Relaxed surfaces of BeSiSb2 (I-42d)

Miller indices refer to the conventional cell with roughly a = 5.8 Å, c = 11.7 Å. A slab's termination, or an adsorbate's site, needn't be the most stable one. Unless it was free, the lattice is the bulk crystal's, which may come from another functional.

A (110) slab (6 Be, 12 Sb and 6 Si atoms), relaxed in r2SCAN+rVV10:
24
Lattice="7.0959 0 0 -2.3621 6.6912 0 0 0 24.7033" pbc="T T F"
Sb 2.242 5.837 6.923
Sb -0.037 2.582 7.048
Si 6.755 0.111 7.687
Be 2.125 3.557 7.714
Sb 3.575 2.376 9.217
Be 1.345 6.629 9.169
Si -1.114 3.316 9.278
Sb -1.001 5.894 9.339
Sb 2.504 5.857 11.188
Be -2.287 6.667 11.324
Sb 0.014 2.403 11.426
Si 2.45 3.276 11.37
Sb -1.167 5.749 13.277
Si 1.269 6.622 13.333
Be -1.106 3.322 13.379
Sb 3.685 2.512 13.515
Sb 0.18 2.549 15.364
Si -2.295 6.662 15.425
Be 2.526 3.284 15.534
Sb 2.394 5.722 15.487
Be 3.306 0.211 16.989
Si 5.574 3.457 17.016
Sb -1.218 5.927 17.655
Sb 3.423 2.491 17.78

A (112) slab (8 Be, 16 Sb and 8 Si atoms), relaxed in r2SCAN+rVV10 with the first 16 atoms held:
32
Lattice="7.0959 0 0 0 8.1964 0 0 0 25.2258" pbc="T T F"
Sb 2.417 4.009 10.486
Sb 5.965 6.236 10.486
Sb 2.314 0.089 10.631
Sb 5.862 1.96 10.631
Be 0 0 11.395
Be 3.548 2.049 11.395
Si 0 4.098 11.395
Si 3.548 6.147 11.395
Sb 3.598 2.138 13.831
Sb 0.05 8.108 13.831
Sb 7.043 4.187 13.976
Sb 3.495 6.058 13.976
Si 4.729 0 14.74
Si 1.181 2.049 14.74
Be 4.729 4.098 14.74
Be 1.181 6.147 14.74
Sb 1.248 2.055 6.959
Sb 4.796 8.191 6.959
Sb 4.741 4.202 7.625
Sb 1.193 6.044 7.625
Si 2.455 0.036 8.043
Si 6.003 2.013 8.043
Be 2.394 3.98 7.965
Be 5.942 6.266 7.965
Sb 4.716 4.122 17.209
Sb 1.168 6.123 17.209
Sb 1.202 2.05 17.344
Sb 4.75 8.195 17.344
Be 5.909 2.096 17.567
Be 2.361 8.149 17.567
Si 2.391 4.133 18.363
Si 5.939 6.112 18.363

A (116) slab (12 Be, 24 Sb and 12 Si atoms), relaxed in r2SCAN+rVV10 with the first 16 atoms held:
48
Lattice="8.1964 0 0 0 13.591 0 0 0 23.4883" pbc="T T F"
Be 0 6.176 10.633
Si 4.098 6.176 10.633
Be 2.049 12.972 10.633
Si 6.147 12.972 10.633
Sb 6.058 1.932 11.032
Sb 4.187 8.728 11.032
Sb 2.138 1.771 11.108
Sb 8.108 8.567 11.108
Si 0 2.469 12.38
Be 4.098 2.469 12.38
Si 2.049 9.264 12.38
Be 6.147 9.264 12.38
Sb 0.089 5.02 12.779
Sb 1.96 11.816 12.779
Sb 4.009 4.86 12.855
Sb 6.236 11.655 12.855
Sb 8.136 2.723 7.284
Sb 2.109 9.519 7.284
Sb 4.087 2.753 7.367
Sb 6.159 9.549 7.367
Si 5.104 0.531 7.816
Be 7.338 0.557 7.812
Si 5.142 7.327 7.816
Be 2.907 7.352 7.812
Si 1.96 3.042 8.814
Be 6.195 3.002 8.774
Si 0.09 9.838 8.814
Be 4.051 9.797 8.774
Sb 6.229 5.496 9.323
Sb 1.961 5.628 9.284
Sb 4.016 12.292 9.323
Sb 0.088 12.424 9.284
Be 2.006 5.409 14.153
Si 6.196 5.512 14.21
Be 0.043 12.205 14.153
Si 4.05 12.307 14.21
Sb 8.069 1.007 14.583
Sb 4.151 1.347 14.598
Sb 2.176 7.802 14.583
Sb 6.094 8.142 14.598
Si 1.908 2.22 15.482
Be 6.223 2.253 15.47
Si 0.141 9.016 15.482
Be 4.022 9.049 15.47
Sb 1.403 4.452 16.446
Sb 0.646 11.248 16.446
Sb 6.673 4.371 16.502
Sb 3.573 11.167 16.502

A (101) slab (12 Be, 24 Sb and 12 Si atoms), relaxed in r2SCAN+rVV10:
48
Lattice="5.7957 0 0 0 12.9544 0 0 0 29.83" pbc="T T F"
Sb 4.866 11.49 7.255
Sb 4.504 7.031 8.09
Be 5.569 9.306 8.223
Sb 1.162 0.571 8.323
Be 1.85 3.216 8.513
Si 0.287 4.922 8.954
Si 3.044 11.779 9.081
Sb 4.114 3.31 9.699
Sb 1.594 9.69 9.7
Si 3.107 7.641 10.246
Si 5.635 1.299 10.432
Sb 1.481 5.78 11.117
Sb 4.325 12.224 11.262
Be 0.076 10.34 11.626
Be 2.906 3.922 11.721
Sb 1.55 1.97 12.297
Sb 4.531 8.395 12.282
Be 0.049 6.477 12.948
Be 2.858 0.011 13.023
Sb 4.394 4.591 13.51
Sb 1.437 11.065 13.526
Si 2.916 9.063 14.222
Si 0.024 2.586 14.282
Sb 4.24 0.653 14.939
Sb 1.343 7.113 14.892
Si 2.921 5.179 15.548
Si 0.018 11.657 15.608
Sb 1.496 3.174 16.32
Sb 4.335 9.655 16.304
Be 5.756 7.755 16.807
Be 2.947 1.289 16.882
Sb 4.448 5.796 17.533
Sb 1.633 12.325 17.548
Be 0.008 3.843 18.109
Be 2.974 10.38 18.204
Sb 1.427 8.496 18.568
Sb 4.379 1.986 18.713
Si 2.737 6.467 19.398
Si 0.209 0.124 19.584
Sb 1.216 4.456 20.131
Sb 4.492 11.03 20.13
Si 0.146 8.941 20.749
Si 3.185 2.843 20.876
Be 4.748 4.55 21.317
Sb 4.06 7.194 21.507
Be 2.671 11.414 21.607
Sb 1.606 0.735 21.74
Sb 1.968 9.23 22.575

A (114) slab (10 Be, 20 Sb and 10 Si atoms), relaxed in r2SCAN+rVV10 with the first 16 atoms held:
40
Lattice="8.1964 0 0 4.0982 10.0368 0 0 0 25.0264" pbc="T T F"
Si 4.098 6.687 10.739
Be 8.196 6.687 10.739
Sb 4.187 9.268 10.688
Sb 8.108 9.123 10.791
Sb 6.058 2.577 11.871
Be 6.147 10.032 11.922
Si 10.246 10.032 11.922
Sb 2.138 2.431 11.973
Be 4.098 3.34 13.105
Si 8.196 3.34 13.105
Sb 8.285 5.922 13.053
Sb 4.009 5.777 13.156
Sb 6.058 9.267 14.236
Si 6.147 6.685 14.287
Be 10.246 6.685 14.287
Sb 10.334 9.122 14.338
Sb 10.274 9.586 6.829
Sb 6.221 9.628 6.927
Si 5.159 7.544 7.77
Be 11.142 7.582 7.79
Sb 4.143 2.641 8.13
Be 4.065 9.844 8.306
Si 4.209 0.067 8.392
Sb 8.038 2.207 8.824
Be 6.032 3.428 9.443
Si 2.085 3.352 9.477
Sb 6.234 5.921 9.52
Sb 10.158 5.987 9.451
Sb 4.005 2.547 15.42
Be 4.14 10.015 15.493
Si 8.15 10.002 15.523
Sb 8.218 2.45 15.559
Be 6.097 3.38 16.132
Sb 6.232 5.692 16.727
Sb 10.163 5.918 16.654
Si 2.055 3.247 17.062
Be 8.128 7.039 17.339
Si 4.156 7.053 17.319
Sb 4.744 9.397 17.92
Sb 7.668 9.296 17.988

A (001) slab (12 Be, 24 Sb and 12 Si atoms), relaxed in r2SCAN+rVV10 with the first 24 atoms held:
48
Lattice="8.1964 0 0 0 8.1964 0 0 0 30.2101" pbc="T T F"
Sb 6.058 0.089 11.485
Sb 6.236 4.009 11.485
Sb 1.96 4.187 11.485
Sb 2.138 8.108 11.485
Si 2.049 2.049 12.933
Be 6.147 2.049 12.933
Be 2.049 6.147 12.933
Si 6.147 6.147 12.933
Sb 8.108 1.96 14.381
Sb 4.187 2.138 14.381
Sb 4.009 6.058 14.381
Sb 0.089 6.236 14.381
Be 0 0 15.829
Si 4.098 0 15.829
Si 0 4.098 15.829
Be 4.098 4.098 15.829
Sb 1.96 0.089 17.277
Sb 2.138 4.009 17.277
Sb 6.058 4.187 17.277
Sb 6.236 8.108 17.277
Be 2.049 2.049 18.726
Si 6.147 2.049 18.726
Si 2.049 6.147 18.726
Be 6.147 6.147 18.726
Si 5.971 2.717 6.954
Be 5.846 4.807 7.746
Be 1.912 2.793 7.82
Si 1.771 4.967 7.927
Sb 7.827 6.137 8.425
Sb 4.03 1.967 8.54
Sb 7.993 2.086 8.487
Sb 3.956 6.153 8.577
Be 0.061 4.076 9.954
Be 4.085 8.191 10.001
Si 8.16 8.194 9.997
Si 4.091 4.023 10.087
Sb 0.164 2.155 20.139
Sb 3.98 1.952 20.176
Sb 8.041 5.974 20.159
Sb 4.171 6.145 20.291
Si 0.092 8.161 21.517
Be 4.58 0.17 21.721
Be 0.057 4.053 21.697
Si 4.202 3.971 21.783
Sb 2.444 7.381 22.512
Sb 6.335 3.475 23.22
Sb 2.06 4.566 23.179
Sb 6.426 0.546 23.282

A (100) slab (8 Be, 16 Sb and 8 Si atoms), relaxed in r2SCAN+rVV10:
32
Lattice="5.7957 0 0 0 11.5855 0 0 0 25.8715" pbc="T T F"
Be 2.54 3.728 8.047
Si 1.242 5.51 7.951
Sb 1.432 1.568 8.352
Sb 3.939 9.717 8.387
Sb 4.648 4.64 8.652
Sb 1.706 7.804 8.852
Si 2.828 11.557 9.892
Be 2.751 5.737 9.985
Be 5.582 8.815 10.034
Si 0.005 2.837 10.082
Sb 4.24 7.206 11.349
Sb 1.186 10.27 11.46
Sb 4.25 1.39 11.551
Sb 1.514 4.313 11.576
Be 2.827 2.812 12.917
Si 2.764 8.745 12.872
Be 5.725 0.084 12.955
Si 5.662 5.737 12.999
Sb 1.352 1.506 14.321
Sb 4.412 10.169 14.296
Sb 4.084 4.212 14.412
Sb 1.342 7.276 14.522
Si 2.903 0.06 15.79
Be 2.685 5.666 15.837
Be 5.649 8.745 15.887
Si 5.726 2.925 15.98
Sb 4.604 6.677 17.019
Sb 1.75 9.842 17.22
Sb 4.33 1.329 17.52
Sb 1.041 4.765 17.484
Be 5.438 10.754 17.824
Si 4.14 8.972 17.921

A (102) slab (10 Be, 20 Sb and 10 Si atoms), relaxed in r2SCAN+rVV10:
40
Lattice="5.7957 0 0 0 16.3886 0 0 0 22.652" pbc="T T F"
Sb 1.446 8.174 6.943
Sb 1.356 12.208 6.929
Sb 1.381 4.106 7.012
Sb 1.335 16.341 7.049
Be 2.589 6.162 7.622
Be 2.581 10.212 7.618
Si 2.559 14.203 7.749
Si 2.62 2.008 7.771
Si 0.166 8.208 9.136
Sb 4.502 10.35 9.085
Be 0.207 12.303 9.212
Si 0.077 4.128 9.266
Sb 4.328 6.19 9.265
Sb 4.584 14.308 9.308
Be 0.113 16.353 9.299
Sb 4.498 1.94 9.442
Si 3.051 10.261 11.241
Sb 1.532 0.036 11.292
Sb 1.652 4.096 11.326
Be 2.946 6.171 11.284
Sb 1.448 12.29 11.326
Be 2.946 2.022 11.368
Sb 1.532 8.156 11.36
Si 3.051 14.32 11.411
Sb 4.498 6.252 13.21
Sb 4.584 10.273 13.344
Sb 4.328 2.002 13.387
Si 0.077 4.064 13.386
Be 0.113 8.228 13.353
Be 0.207 12.278 13.44
Si 0.166 16.373 13.516
Sb 4.502 14.231 13.567
Si 2.62 6.184 14.881
Si 2.559 10.378 14.903
Be 2.589 2.03 15.03
Be 2.581 14.369 15.034
Sb 1.381 4.087 15.64
Sb 1.335 8.24 15.603
Sb 1.446 0.018 15.709
Sb 1.356 12.372 15.723

A (111) slab (12 Be, 24 Sb and 12 Si atoms), relaxed in r2SCAN+rVV10 with the first 19 atoms held:
48
Lattice="8.1964 0 0 -4.0982 12.289 0 0 0 25.4717" pbc="T T F"
Be 2.049 2.047 10.604
Si 6.147 2.047 10.604
Sb 1.96 9.587 11.004
Sb -1.96 9.527 11.171
Be 0 10.922 11.57
Si 4.098 10.922 11.57
Sb 4.187 6.173 11.97
Sb -0.089 6.113 12.137
Be -2.049 7.508 12.536
Si 2.049 7.508 12.536
Sb 1.96 2.759 12.935
Sb 6.236 2.7 13.103
Be 0 4.094 13.502
Si 4.098 4.094 13.502
Sb 0.089 11.634 13.901
Sb 4.009 11.575 14.069
Si 2.049 0.681 14.468
Be 6.147 0.681 14.468
Sb -2.138 8.22 14.867
Sb 2.163 10.832 6.921
Sb -2.064 10.816 7.006
Sb -0.023 7.419 7.929
Si 0.123 11.683 8.019
Be 4.109 11.735 8.031
Sb 3.886 7.602 8.622
Be 1.834 8.92 8.556
Si -2.063 8.827 8.673
Sb 6.124 4.036 8.939
Sb 2.153 4.119 9.434
Be 4.173 5.424 9.566
Si -0.013 5.455 9.617
Sb 0.092 0.718 10.056
Sb 4.021 0.66 10.214
Sb 2.163 8.227 15.015
Si -0.016 9.557 15.418
Be 4.13 9.605 15.501
Sb 0.007 4.777 15.889
Be 2.039 6.014 15.93
Sb 4.157 4.868 16.013
Si -1.96 6.317 16.652
Sb 6.223 1.449 16.86
Be 4.146 2.613 16.858
Sb 2.089 1.39 16.969
Si 0.066 2.865 17.663
Si 2.189 11.346 17.678
Be -2.032 11.386 17.709
Sb 0 10.021 17.95
Sb 4.23 9.959 18.006

A (211) slab (20 Be, 40 Sb and 20 Si atoms), relaxed in r2SCAN+rVV10 with the first 30 atoms held:
80
Lattice="10.8413 0 0 0.0064 14.1918 0 0 0 26.927" pbc="T T F"
Sb 2.224 4.68 11.305
Sb 2.227 11.776 11.305
Si 8.519 3.549 11.566
Si 8.522 10.645 11.566
Sb 9.328 5.966 11.992
Sb 9.331 13.062 11.992
Si 4.648 4.732 12.199
Si 4.651 11.828 12.199
Sb 5.521 0.052 12.46
Sb 5.524 7.148 12.46
Be 0.776 5.915 12.831
Be 0.779 13.01 12.831
Sb 1.515 1.133 13.038
Sb 1.518 8.229 13.038
Be 7.743 0.001 13.464
Be 7.746 7.097 13.464
Sb 8.417 2.315 13.835
Sb 8.421 9.411 13.835
Si 3.871 1.184 14.096
Si 3.875 8.28 14.096
Sb 4.68 3.601 14.522
Sb 4.684 10.697 14.522
Si 0 2.367 14.728
Si 0.003 9.463 14.728
Sb 0.876 4.784 14.99
Sb 0.879 11.879 14.99
Be 6.97 3.55 15.361
Be 6.973 10.646 15.361
Sb 7.712 5.864 15.567
Sb 7.715 12.96 15.567
Sb 3.895 11.871 7.495
Sb 3.691 3.923 7.632
Sb 10.797 6.079 7.754
Sb 0.012 13.094 7.852
Si 2.287 10.035 8.11
Be 0.192 10.748 8.313
Sb 6.906 0.152 8.454
Be 10.254 3.941 8.467
Sb 6.811 7.028 8.462
Be 5.691 4.893 8.732
Be 5.922 12.217 8.808
Si 2.266 5.687 8.942
Si 2.322 13.254 9.015
Sb 3.21 8.081 9.411
Sb 3.239 1.511 9.481
Si 9.125 6.94 9.591
Si 9.177 14.037 9.589
Sb 10.159 2.232 10.046
Sb 10.06 9.347 9.969
Be 5.508 8.158 10.2
Be 5.489 1.077 10.251
Sb 6.163 10.533 10.508
Sb 6.176 3.401 10.56
Be 1.555 9.402 10.835
Be 1.591 2.39 10.984
Be 3.081 4.683 16.007
Be 3.098 11.731 16.144
Sb 3.803 6.962 16.355
Sb 3.836 14.13 16.455
Si 10.035 5.956 16.595
Si 10.018 12.959 16.7
Sb 0.087 1.225 17.067
Sb 0.066 8.365 17.063
Si 6.301 0.016 17.292
Si 6.219 6.926 17.348
Be 2.431 1.586 17.546
Sb 7.029 9.334 17.503
Sb 7.092 2.468 17.57
Be 2.352 8.075 17.955
Be 9.399 2.746 18.098
Be 9.258 9.838 18.096
Sb 3.192 3.737 18.362
Sb 2.85 10.523 18.459
Si 5.312 10.825 18.559
Si 1.78 5.859 18.714
Sb 10.003 4.954 18.952
Sb 9.532 12.017 19.082
Si 5.629 3.563 19.413
Sb 6.699 12.811 19.46
Sb 6.917 5.829 19.594

A (103) slab (8 Be, 16 Sb and 8 Si atoms), relaxed in r2SCAN+rVV10 with the first 12 atoms held:
32
Lattice="5.7957 0 0 -2.8979 10.4468 0 0 0 26.803" pbc="T T F"
Si 2.898 4.013 11.157
Sb 1.449 6.126 11.489
Be 2.898 8.03 11.961
Sb 1.575 10.039 12.362
Be 0 1.601 12.764
Sb 4.347 3.505 13.235
Si 0 5.619 13.568
Sb -1.575 7.628 13.969
Si 0 9.636 14.371
Sb 1.449 1.303 14.703
Be 2.898 3.207 15.174
Sb 1.575 5.216 15.576
Sb 1.142 6.848 7.31
Si 1.781 4.449 8.044
Sb 4.434 0.616 8.07
Si 2.559 8.72 8.359
Be 0.167 2.688 8.7
Sb 4.23 4.458 9.022
Be -0.037 6.372 9.508
Sb -1.347 8.371 10.017
Si 3.002 0.1 10.252
Sb 1.312 2.031 10.74
Be 2.892 7.203 15.977
Sb 1.393 9.089 16.511
Si 0.053 0.753 16.859
Sb 4.364 2.832 17.15
Si 0.118 4.885 17.646
Sb -1.69 6.706 18.039
Be -0.523 8.968 18.138
Be 2.572 2.694 18.719
Sb 1.393 0.545 19.023
Sb 2.015 4.975 19.466

A (213) slab (10 Be, 20 Sb and 10 Si atoms), relaxed in r2SCAN+rVV10 with the first 15 atoms held:
40
Lattice="7.0959 0 0 2.3669 12.7417 0 0 0 24.725" pbc="T T F"
Si 4.729 7.03 10.591
Sb 7.043 11.271 10.953
Si 8.277 9.008 11.129
Sb 1.128 0.335 11.444
Be 4.729 10.985 11.667
Sb 4.779 2.35 11.842
Be 5.91 0.22 12.205
Sb 1.231 4.499 12.427
Si 2.362 2.197 12.743
Sb 4.676 6.438 13.105
Si 5.91 4.175 13.281
Sb 8.224 8.244 13.596
Be 2.362 6.152 13.819
Sb 4.779 10.259 13.994
Be 5.91 8.129 14.357
Sb 5.88 10.413 6.703
Sb 2.371 12.198 7.393
Be 6.567 8.689 8.025
Sb 3.629 1.499 8.091
Be 3.869 10.408 8.1
Si 7.101 11.928 8.439
Si 1.239 1.1 8.971
Sb 3.606 5.344 9.051
Sb 7.07 3.317 9.227
Be 4.695 3.203 9.492
Sb 7.158 7.166 9.72
Be 1.388 5.095 9.961
Sb 3.599 9.342 10.258
Sb 8.184 12.36 14.595
Si 2.35 10.115 14.884
Sb 2.422 1.448 15.259
Be 7.125 1.424 15.478
Sb 6.008 3.54 15.801
Si 5.888 11.866 15.776
Be 3.635 3.383 16.024
Sb 2.36 5.382 16.199
Sb 6.244 7.635 16.753
Si 3.643 7.48 16.92
Sb 1.92 9.298 17.333
Si 7.155 5.248 17.466
